Relaxed structures: P42/mnm SnO2(110) on R-3m NaTlO2(10-14)

1 cell of SnO2(110) on 1 of NaTlO2(10-14), with [001] along [1-210]; the film is strained by +4.7% and −0.9% in the plane and −1.4% along its normal. The learned potential PET-MAD placed the film on the substrate, for up to three pairs of terminations. DFT then relaxed up to 6 Å on each side of the interface, with the rest of the substrate held and the rest of the film rigid, and the same atoms of each slab alone.

The interface (10 Na, 44 O, 12 Sn and 10 Tl atoms), relaxed in r2SCAN+rVV10:
76
Lattice="3.3565 0 0 0 6.6583 0 0 0 56" pbc="T T F"
Na 1.681 4.779 6.73
O 0.007 6.567 6.7
Tl 1.682 1.352 6.812
O 3.35 2.926 6.817
O 1.678 1.545 9.12
Tl 3.356 3.103 9.142
O 1.677 4.68 9.194
Na 3.356 6.441 9.159
O 0 3.227 11.443
Na 1.678 1.472 11.508
Tl 1.678 4.801 11.508
O 0 6.375 11.573
O 1.678 4.919 13.807
O 1.678 1.409 13.936
Na 0 3.164 13.871
Tl 0 6.493 13.871
Tl 1.678 1.527 16.235
Na 1.678 4.856 16.235
O 0 6.612 16.17
O 0 3.101 16.3
O 1.678 1.645 18.534
Tl 0 3.219 18.599
Na 0 6.548 18.599
O 1.678 4.793 18.663
O 0 3.337 20.897
Na 1.678 1.582 20.962
Tl 1.678 4.911 20.962
O 0 6.485 21.027
Na 0 3.274 23.326
O 1.678 5.029 23.261
Tl 0 6.603 23.326
O 1.678 1.519 23.391
O 3.353 0.039 25.57
Tl 1.672 1.625 25.684
Na 1.675 4.929 25.656
O 3.347 3.211 25.988
O 1.66 1.599 27.899
Tl 3.342 2.856 28.395
Na 1.624 6.285 28.954
O 3.305 4.744 29.351
O 3.319 1.377 30.222
O 1.633 3.439 31.439
Sn 3.311 4.711 31.403
O 1.634 6.011 31.38
Sn 1.637 1.405 31.498
O 3.313 1.387 32.77
O 3.31 4.739 33.452
Sn 1.632 4.731 34.744
O 1.632 0.114 34.772
Sn 3.31 1.4 34.775
O 1.632 2.69 34.765
O 3.31 4.731 36.028
O 3.31 1.4 36.787
Sn 1.632 1.401 38.064
O 1.63 3.451 38.062
Sn 3.309 4.731 38.064
O 1.63 6.01 38.065
O 3.31 1.402 39.341
O 3.31 4.729 40.1
O 1.63 0.122 41.375
Sn 3.309 1.401 41.377
O 1.63 2.681 41.378
Sn 1.632 4.731 41.377
O 3.31 4.731 42.654
O 3.31 1.4 43.413
Sn 1.631 1.399 44.635
O 1.631 3.433 44.671
Sn 3.309 4.728 44.719
O 1.631 6.024 44.674
O 3.309 1.401 45.929
O 3.31 4.728 46.743
Sn 3.307 1.398 47.911
O 1.63 0.171 48.159
O 1.629 2.624 48.165
Sn 1.629 4.727 48.184
O 3.306 4.732 49.299

The strained slab of P42/mnm SnO2(110) alone (24 O and 12 Sn atoms), relaxed in r2SCAN+rVV10:
36
Lattice="3.3565 0 0 0 6.6583 0 0 0 33.6" pbc="T T F"
O 3.304 1.403 7.224
Sn 1.626 1.403 8.34
O 1.627 3.503 8.377
O 1.627 5.962 8.376
Sn 3.305 4.732 8.614
O 3.305 1.404 9.783
O 3.306 4.733 10.588
O 1.627 0.107 11.847
Sn 3.306 1.405 11.8
O 1.627 2.703 11.848
Sn 1.627 4.734 11.887
O 3.306 4.736 13.108
O 3.306 1.405 13.866
Sn 1.628 1.406 15.143
O 1.626 3.455 15.142
Sn 3.304 4.735 15.143
O 1.626 6.015 15.145
O 3.306 1.407 16.421
O 3.306 4.734 17.179
O 1.626 0.126 18.455
Sn 3.304 1.406 18.456
O 1.626 2.686 18.458
Sn 1.628 4.735 18.456
O 3.306 4.736 19.734
O 3.306 1.405 20.492
Sn 1.627 1.404 21.714
O 1.627 3.438 21.751
Sn 3.305 4.733 21.799
O 1.627 6.028 21.753
O 3.305 1.405 23.008
O 3.306 4.732 23.823
Sn 3.303 1.402 24.991
O 1.626 0.175 25.239
O 1.625 2.628 25.244
Sn 1.624 4.732 25.263
O 3.302 4.736 26.378
